Relaxed structures from a DFT study of Au on Si's site next to interstitial H in Si (Fd-3m)

They can include metastable forms, forms that only their symmetry keeps from distorting, and reference structures, such as a clean host or a free molecule. Many lattices were held, and may come from another functional. Learned potentials proposed many of the starting structures, and made any amorphous part.

A supercell with the defect (1 Au, 1 H and 215 Si atoms), relaxed in HSE06:
217
Lattice="16.3327 0 0 0 0 16.3327 0 -16.3327 0" pbc="T T T"
Si 11.567 -15.656 0.676
Si 0.684 -15.648 0.679
Si 6.144 -15.649 0.684
Si 3.415 -12.917 0.688
Si 8.852 -12.933 0.68
Si 14.292 -12.929 0.678
Si 0.684 -10.189 0.684
Si 6.127 -10.206 0.682
Si 11.569 -10.217 0.682
Si 3.4 -7.481 0.68
Si 8.844 -7.489 0.683
Si 14.286 -7.5 0.682
Si 0.677 -4.766 0.677
Si 6.116 -4.764 0.683
Si 11.56 -4.773 0.682
Si 3.404 -2.041 0.678
Si 8.833 -2.047 0.683
Si 14.289 -2.044 0.68
Si 4.782 -14.283 2.037
Si 10.21 -14.295 2.041
Si 15.655 -14.287 2.037
Si 2.05 -11.551 2.037
Si 7.491 -11.569 2.041
Si 12.931 -11.573 2.044
Si 10.208 -8.851 2.042
Si 4.764 -8.842 2.041
Si 15.652 -8.842 2.046
Si 2.038 -6.123 2.042
Si 7.481 -6.125 2.042
Si 12.924 -6.136 2.036
Si 4.759 -3.402 2.045
Si 10.197 -3.409 2.036
Si 15.65 -3.406 2.037
Si 2.045 -0.678 2.037
Si 7.49 -0.681 2.047
Si 12.927 -0.683 2.037
Si 8.848 -15.653 3.404
Si 14.291 -15.651 3.392
Si 3.417 -15.646 3.385
Si 0.686 -12.916 3.385
Si 6.135 -12.926 3.409
Si 11.57 -12.935 3.403
Si 3.406 -10.198 3.409
Si 8.848 -10.21 3.404
Si 14.29 -10.203 3.398
Si 0.679 -7.484 3.404
Si 6.122 -7.484 3.404
Si 11.566 -7.492 3.406
Si 3.397 -4.762 3.403
Si 8.841 -4.766 3.406
Si 14.286 -4.773 3.39
Si 0.681 -2.042 3.392
Si 6.129 -2.043 3.399
Si 11.56 -2.047 3.39
Si 2.061 -14.271 4.731
Si 15.661 -11.555 4.747
Si 12.917 -3.416 4.74
Si 4.777 -0.671 4.748
Si 15.653 -0.679 4.747
Si 7.495 -14.291 4.769
Si 12.934 -14.298 4.762
Si 4.77 -11.562 4.765
Si 10.211 -11.574 4.765
Si 12.93 -8.851 4.768
Si 2.042 -8.838 4.77
Si 7.486 -8.847 4.764
Si 4.758 -6.122 4.765
Si 10.204 -6.128 4.766
Si 15.643 -6.129 4.758
Si 2.035 -3.399 4.762
Si 7.482 -3.403 4.769
Si 10.202 -0.69 4.756
Si 11.563 -15.663 6.112
Si 0.701 -15.631 6.07
Si 6.127 -15.649 6.125
Si 3.408 -12.924 6.121
Si 8.858 -12.933 6.132
Si 14.297 -12.913 6.096
Si 0.684 -10.206 6.126
Si 6.128 -10.204 6.129
Si 11.57 -10.216 6.128
Si 3.399 -7.475 6.132
Si 8.844 -7.489 6.127
Si 14.287 -7.485 6.129
Si 0.669 -4.768 6.114
Si 6.116 -4.762 6.128
Si 11.566 -4.766 6.124
Si 14.278 -2.053 6.084
Si 3.419 -2.035 6.097
Si 8.847 -2.045 6.129
Si 15.693 -14.258 7.43
Si 2.074 -0.639 7.431
Si 4.766 -14.286 7.486
Si 10.222 -14.304 7.49
Si 2.046 -11.567 7.486
Si 7.492 -11.571 7.487
Si 12.944 -11.578 7.485
Si 10.209 -8.853 7.485
Si 4.761 -8.841 7.487
Si 15.652 -8.847 7.486
Si 2.028 -6.11 7.491
Si 7.48 -6.123 7.485
Si 12.928 -6.121 7.492
Si 4.755 -3.389 7.485
Si 10.212 -3.405 7.492
Si 15.628 -3.399 7.463
Si 7.486 -0.68 7.486
Si 12.931 -0.703 7.46
Si 14.373 -15.682 8.699
Si 0.652 -1.958 8.703
Si 8.85 -15.657 8.849
Si 11.622 -12.976 8.847
Si 6.128 -12.927 8.848
Si 3.405 -10.205 8.848
Si 8.859 -10.221 8.847
Si 14.297 -10.212 8.849
Si 0.676 -7.483 8.849
Si 6.112 -7.474 8.847
Si 11.565 -7.492 8.847
Si 8.841 -4.768 8.847
Si 3.357 -4.711 8.848
Si 6.121 -2.036 8.849
Si 3.401 -15.634 8.852
Si 0.698 -12.933 8.852
Si 14.273 -4.752 8.866
Si 11.58 -2.059 8.866
H 14.467 -1.849 10.018
Si 13.029 -14.371 10.203
Si 2.054 -14.28 10.237
Si 7.488 -14.292 10.207
Si 4.77 -11.563 10.209
Si 10.237 -11.597 10.205
Si 15.661 -11.574 10.205
Si 7.472 -8.86 10.206
Si 12.93 -8.852 10.206
Si 2.04 -8.845 10.207
Si 10.16 -6.173 10.205
Si 4.736 -6.096 10.206
Si 15.642 -6.123 10.206
Si 7.481 -3.403 10.206
Si 1.963 -3.303 10.204
Si 4.759 -0.672 10.205
Si 10.209 -0.69 10.205
Si 12.835 -3.498 10.272
Au 15.65 -0.678 10.332
Si 11.588 -15.669 11.553
Si 0.721 -15.617 11.623
Si 6.124 -15.649 11.57
Si 14.326 -12.953 11.574
Si 3.417 -12.916 11.57
Si 8.856 -12.936 11.566
Si 0.684 -10.209 11.569
Si 6.123 -10.21 11.57
Si 11.577 -10.219 11.568
Si 3.396 -7.477 11.566
Si 8.818 -7.515 11.574
Si 14.287 -7.489 11.57
Si 6.114 -4.757 11.568
Si 11.487 -4.846 11.594
Si 0.664 -4.745 11.554
Si 3.382 -2.008 11.575
Si 8.844 -2.046 11.57
Si 14.154 -2.179 11.69
Si 4.769 -14.285 12.934
Si 10.225 -14.298 12.918
Si 2.048 -11.564 12.934
Si 7.493 -11.57 12.926
Si 12.942 -11.586 12.919
Si 10.206 -8.86 12.928
Si 4.762 -8.84 12.926
Si 15.652 -8.848 12.927
Si 2.035 -6.108 12.918
Si 7.473 -6.128 12.928
Si 12.919 -6.144 12.94
Si 4.748 -3.391 12.92
Si 10.189 -3.414 12.94
Si 7.485 -0.681 12.927
Si 15.691 -14.271 12.971
Si 15.652 -3.437 12.97
Si 12.896 -0.681 12.97
Si 2.065 -0.642 12.974
Si 8.856 -15.656 14.282
Si 14.303 -15.652 14.287
Si 3.431 -15.64 14.325
Si 0.693 -12.903 14.324
Si 6.133 -12.928 14.29
Si 11.577 -12.936 14.286
Si 3.405 -10.2 14.29
Si 8.848 -10.213 14.293
Si 14.294 -10.215 14.286
Si 0.677 -7.477 14.282
Si 6.119 -7.485 14.293
Si 11.563 -7.504 14.298
Si 3.397 -4.756 14.286
Si 8.829 -4.77 14.298
Si 14.28 -4.788 14.314
Si 11.544 -2.053 14.314
Si 0.682 -2.03 14.288
Si 6.118 -2.038 14.286
Si 7.498 -14.291 15.645
Si 12.934 -14.297 15.65
Si 4.77 -11.563 15.648
Si 10.212 -11.576 15.65
Si 2.042 -8.835 15.645
Si 2.036 -3.399 15.65
Si 2.055 -14.278 15.667
Si 15.656 -11.552 15.669
Si 12.929 -8.862 15.651
Si 7.485 -8.848 15.652
Si 4.757 -6.121 15.65
Si 10.201 -6.132 15.65
Si 15.647 -6.14 15.664
Si 7.471 -3.404 15.652
Si 12.923 -3.41 15.66
Si 4.782 -0.677 15.669
Si 10.192 -0.685 15.664
Si 15.652 -0.681 15.656
